Relaxed structures from a DFT study of Be on Ga's site at the antiphase boundary on (110) in GaP (F-43m); after sliding sideways from the ideal structure

They can include metastable forms, forms that only their symmetry keeps from distorting, and reference structures, such as a clean host or a free molecule. Many lattices were held, and may come from another functional. Learned potentials proposed many of the starting structures, and made any amorphous part.

A periodic cell with the fault and a point defect at one site (1 Be, 107 Ga and 108 P atoms, charge -1), relaxed in r2SCAN:
216
Lattice="0 10.9329 0 -11.5961 0 0 0 0 34.8195" pbc="T T T"
P -7.732 4.307 0.944
P -3.866 4.307 0.944
P -0.001 4.308 0.945
P -7.732 9.774 0.944
P -3.866 9.774 0.944
P -0.001 9.774 0.944
Ga -9.664 2.94 0.963
Ga -5.799 2.939 0.962
Ga -1.934 2.94 0.963
Ga -9.665 8.406 0.963
Ga -5.799 8.406 0.962
Ga -1.933 8.406 0.962
Ga -7.732 0.208 2.872
Ga -3.866 0.208 2.872
Ga -0.001 0.208 2.872
P -9.664 1.576 2.909
P -5.799 1.576 2.909
P -1.933 1.576 2.909
Ga -7.731 5.674 2.872
Ga -3.866 5.674 2.871
Ga -0.001 5.674 2.874
P -9.664 7.043 2.909
P -5.799 7.043 2.909
P -1.933 7.043 2.909
P -7.731 4.32 4.794
P -3.866 4.32 4.794
P -0.001 4.32 4.798
P -7.732 9.787 4.795
P -3.865 9.787 4.795
P 0 9.787 4.795
Ga -9.664 2.959 4.853
Ga -5.798 2.958 4.852
Ga -1.933 2.959 4.853
Ga -9.664 8.424 4.853
Ga -5.799 8.425 4.852
Ga -1.933 8.424 4.853
Ga -7.732 0.089 6.815
Ga -3.865 0.089 6.815
Ga 0 0.089 6.815
P -9.664 1.51 6.771
P -5.798 1.509 6.77
P -1.933 1.51 6.771
Ga -7.731 5.554 6.815
Ga -3.866 5.554 6.814
Ga 0 5.553 6.821
P -9.664 6.974 6.77
P -5.799 6.976 6.77
P -1.933 6.974 6.77
P -9.664 2.594 8.699
P -5.798 2.59 8.698
P -1.933 2.594 8.699
Ga -7.73 4.012 8.665
Ga -3.866 4.013 8.665
Ga -0.001 4.015 8.678
P -9.664 8.059 8.697
P -5.798 8.062 8.696
P -1.932 8.059 8.696
Ga -7.733 9.479 8.665
Ga -3.864 9.479 8.665
Ga 0 9.479 8.663
Ga -9.665 1.146 10.632
Ga -5.798 1.136 10.628
Ga -1.931 1.146 10.633
Ga -9.669 6.609 10.629
Ga -5.798 6.613 10.627
Ga -1.928 6.609 10.629
P 0 5.245 10.691
P -7.731 5.252 10.671
P -3.866 5.252 10.671
P -7.735 10.712 10.674
P -3.861 10.712 10.674
P 0 10.714 10.671
P -9.67 2.529 12.557
P -5.798 2.526 12.551
P -1.927 2.529 12.557
Ga -7.736 3.889 12.599
Ga -3.86 3.89 12.599
P -9.671 7.979 12.565
P -5.798 8 12.557
P -1.925 7.98 12.565
Ga -7.743 9.356 12.608
Ga -3.853 9.356 12.608
Ga 0 9.357 12.601
Ga 0 3.914 12.651
Ga -9.676 1.196 14.54
Ga -5.798 1.153 14.501
Ga -1.92 1.197 14.54
P -7.736 5.259 14.513
P -3.86 5.259 14.513
Ga -9.709 6.58 14.507
Ga -5.798 6.613 14.496
Ga -1.887 6.58 14.506
P -7.745 10.741 14.515
P -3.851 10.741 14.515
P 0 10.735 14.509
P 0 5.172 14.632
P -5.798 2.535 16.426
P -9.783 2.616 16.426
P -1.813 2.616 16.426
Ga -7.776 3.861 16.426
Ga -3.82 3.862 16.426
Be -0.001 3.891 16.427
P -9.666 7.984 16.426
P -5.798 7.994 16.426
P -1.93 7.984 16.426
Ga -7.738 9.354 16.426
Ga -3.858 9.354 16.426
Ga 0 9.355 16.426
P 0 5.172 18.221
Ga -9.676 1.196 18.312
Ga -1.92 1.196 18.312
P -7.736 5.259 18.339
P -3.86 5.259 18.339
Ga -9.709 6.58 18.345
Ga -1.887 6.58 18.345
P -7.745 10.74 18.337
P -3.851 10.741 18.337
P 0 10.735 18.343
Ga -5.798 1.153 18.351
Ga -5.798 6.613 18.357
Ga 0 3.914 20.201
Ga -7.743 9.356 20.245
Ga -3.853 9.356 20.244
P -9.669 2.529 20.296
P -5.798 2.526 20.301
P -1.926 2.529 20.295
Ga -7.736 3.889 20.252
Ga -3.86 3.889 20.252
P -9.671 7.979 20.288
P -5.798 8 20.296
P -1.925 7.979 20.288
Ga 0 9.357 20.251
Ga -9.665 1.146 22.22
Ga -5.798 1.136 22.224
Ga -1.93 1.146 22.22
P 0 5.244 22.162
P -7.73 5.252 22.181
P -3.865 5.252 22.181
Ga -9.668 6.609 22.224
Ga -5.798 6.613 22.225
Ga -1.927 6.609 22.224
P -7.735 10.712 22.178
P -3.861 10.712 22.178
P 0 10.714 22.182
P -9.662 2.593 24.154
P -5.797 2.59 24.154
P -1.932 2.593 24.154
Ga -7.729 4.012 24.187
Ga -3.865 4.012 24.187
Ga 0.001 4.014 24.175
P -9.663 8.058 24.156
P -5.797 8.061 24.157
P -1.931 8.058 24.156
Ga -7.732 9.479 24.188
Ga -3.863 9.479 24.187
Ga 0.001 9.479 24.189
Ga -7.731 0.088 26.038
Ga -3.864 0.088 26.038
Ga 0.001 0.088 26.038
Ga -7.729 5.553 26.038
Ga -3.865 5.553 26.038
Ga 0.001 5.551 26.032
P -9.663 1.509 26.082
P -5.797 1.507 26.082
P -1.931 1.509 26.081
P -9.663 6.972 26.082
P -5.797 6.974 26.082
P -1.932 6.973 26.082
Ga -9.663 2.957 28
Ga -5.798 2.957 28
Ga -1.932 2.957 28
Ga -9.663 8.422 28
Ga -5.797 8.423 28
Ga -1.932 8.422 27.999
P -7.73 4.318 28.058
P -3.865 4.318 28.058
P 0.001 4.319 28.055
P -7.731 9.785 28.057
P -3.864 9.785 28.057
P 0.001 9.785 28.057
P -9.664 1.575 29.944
P -5.798 1.574 29.944
P -1.933 1.575 29.943
P -9.664 7.041 29.944
P -5.798 7.042 29.944
P -1.933 7.041 29.943
Ga -7.731 0.206 29.98
Ga -3.865 0.206 29.98
Ga 0 0.206 29.98
Ga -7.731 5.673 29.981
Ga -3.866 5.673 29.981
Ga 0 5.672 29.979
Ga -9.664 2.939 31.89
Ga -5.799 2.939 31.89
Ga -1.933 2.939 31.89
P -7.731 4.306 31.909
P -3.866 4.307 31.909
P -0.001 4.307 31.908
Ga -9.664 8.405 31.89
Ga -5.799 8.406 31.89
Ga -1.933 8.405 31.89
P -7.732 9.773 31.909
P -3.866 9.773 31.909
P -0.001 9.773 31.909
Ga -7.732 0.206 33.836
Ga -3.866 0.205 33.836
Ga -0.001 0.206 33.836
P -9.665 1.576 33.836
P -5.799 1.575 33.836
P -1.934 1.575 33.836
Ga -7.732 5.672 33.836
Ga -3.867 5.672 33.836
Ga -0.001 5.672 33.836
P -9.664 7.042 33.836
P -5.799 7.042 33.836
P -1.934 7.042 33.836
